Relaxed surfaces of Mg3S8 (R-3)

Miller indices refer to the conventional cell with roughly a = 8.6 Å, c = 10.5 Å. A slab's termination, or an adsorbate's site, needn't be the most stable one. Unless it was free, the lattice is the bulk crystal's, which may come from another functional.

A (11-23) slab (24 Mg and 64 S atoms), relaxed in r2SCAN+rVV10 with the first 26 atoms held:
88
Lattice="12.0776 0 0 -6.0017 13.4698 0 0 0 25.7115" pbc="T T F"
Mg 3.057 5.398 11.467
Mg 9.095 5.398 11.467
Mg 0.056 12.133 11.467
Mg 6.094 12.133 11.467
S 0.645 5.668 12.274
S 6.683 5.668 12.274
S -3.513 12.447 12.256
S 2.525 12.447 12.256
S -3.528 8.874 12.505
S 2.511 8.874 12.505
S 0.668 2.112 12.574
S 6.707 2.112 12.574
Mg 0.056 8.097 12.821
Mg 6.094 8.097 12.821
S 5.445 0.611 13.068
S 11.483 0.611 13.068
S -2.4 7.319 13.137
S 3.639 7.319 13.137
S 3.625 3.746 13.386
S 9.664 3.746 13.386
S -0.533 10.525 13.368
S 5.506 10.525 13.368
Mg 0.056 4.061 14.175
Mg 6.094 4.061 14.175
Mg -2.945 10.796 14.175
Mg 3.094 10.796 14.175
S -1.437 4.339 7.227
S 4.602 4.339 7.227
S -1.969 6.315 7.641
S 4.07 6.315 7.641
S 0.561 4.206 7.699
S 6.6 4.206 7.699
S 5.184 1.048 8.925
S 11.223 1.048 8.925
Mg 0.394 6.466 8.852
Mg 6.432 6.466 8.852
S 2.832 6.769 9.258
S 8.87 6.769 9.258
S -5.323 13.108 9.258
S 0.716 13.108 9.258
Mg 2.957 0.441 9.986
Mg 8.996 0.441 9.986
Mg 0.16 2.886 10.125
Mg 6.198 2.886 10.125
S 2.689 3.193 10.073
S 8.728 3.193 10.073
S -0.03 8.558 10.267
S 6.008 8.558 10.267
S 1.805 9.476 10.538
S 7.844 9.476 10.538
S -0.598 5.158 10.713
S 5.441 5.158 10.713
S -2.313 11.697 10.696
S 3.726 11.697 10.696
S 3.739 2.419 11.725
S 9.777 2.419 11.725
S 0.678 11.098 14.968
S 6.717 11.098 14.968
S 0.626 7.412 15.225
S 6.665 7.412 15.225
Mg 0.021 0.077 15.438
Mg 6.06 0.077 15.438
S 2.299 4.457 15.513
S 8.338 4.457 15.513
S -0.949 6.056 15.502
S 5.089 6.056 15.502
S -2.199 12.494 15.88
S 3.84 12.494 15.88
S -0.749 2.353 16.162
S 5.29 2.353 16.162
S -2.475 9.287 16.395
S 3.563 9.287 16.395
Mg 0.124 9.333 16.604
Mg 6.162 9.333 16.604
S 2.26 0.14 16.693
S 8.299 0.14 16.693
Mg 2.802 2.539 17.01
Mg 8.84 2.539 17.01
S 2.142 5.596 17.341
S 8.181 5.596 17.341
Mg -0.356 4.737 17.498
Mg 5.683 4.737 17.498
S -3.777 9.548 17.918
S 2.261 9.548 17.918
S 0.359 2.455 17.971
S 6.398 2.455 17.971
S 3.393 4.457 18.58
S 9.431 4.457 18.58

A (22-43) slab (18 Mg and 48 S atoms, net moment 1.2 μB), relaxed in r2SCAN+rVV10 with the first 24 atoms held:
66
Lattice="8.5663 0 0 4.2308 14.1264 0 0 0 25.2196" pbc="T T F"
S 1.273 3.02 10.781
S 9.37 10.022 10.799
S 6.456 3.731 11.125
Mg 4.257 5.139 11.167
S 2.058 6.547 11.209
Mg 6.372 12.202 11.167
Mg 10.656 12.202 11.167
S 7.71 0.256 11.534
S 7.241 7.258 11.553
S 4.273 0.984 11.844
S 8.524 13.142 12.309
S 5.556 6.868 12.601
S 5.087 13.87 12.619
S 10.739 7.579 12.944
Mg 2.142 1.924 12.986
Mg 6.425 1.924 12.986
Mg 8.54 8.987 12.986
S 6.341 10.395 13.029
S 3.427 4.105 13.354
S 11.524 11.107 13.372
S 8.556 4.832 13.663
S 8.576 2.864 14.129
S 5.14 3.592 14.439
S 9.839 10.716 14.42
S 7.954 8.007 6.957
S 9.527 9.372 6.995
S 8.605 3.139 7.377
S 6.547 12.992 7.398
S 3.327 6.509 7.723
Mg 8.458 11.467 7.832
Mg 1.738 4.628 8.134
S 12.023 12.66 8.243
Mg 6.939 4.432 8.507
S 8.463 6.741 8.577
S 10.07 13.077 8.779
S 5.043 6.112 8.876
S 4.197 9.438 9.139
Mg 10.547 8.203 9.243
S 6.485 13.974 9.183
Mg 8.647 1.461 9.256
Mg 6.424 8.177 9.398
S 6.073 2.373 9.598
S 3.039 3.359 9.763
S 7.556 10.405 9.829
S 4.158 11.384 9.782
S 6.325 11.443 14.725
Mg 6.49 5.762 14.754
Mg 1.989 5.857 14.818
S 6.599 0.27 15.012
Mg 4.03 12.632 15.001
S 7.589 8.031 15.274
S 2.919 1.369 15.697
S 4.197 6.345 16.083
S 8.119 12.445 16.157
S 9.331 7.567 16.363
Mg 10.777 9.664 16.462
Mg 5.95 9.772 16.573
Mg 4.615 2.986 16.7
S 6.575 1.162 16.867
S 6.694 13.898 16.852
S 3.052 4.881 17.048
S 3.981 11.276 17.033
S 7.934 2.776 17.068
S 4.148 8.123 17.123
S 6.793 4.438 17.171
S 8.152 10.977 17.504
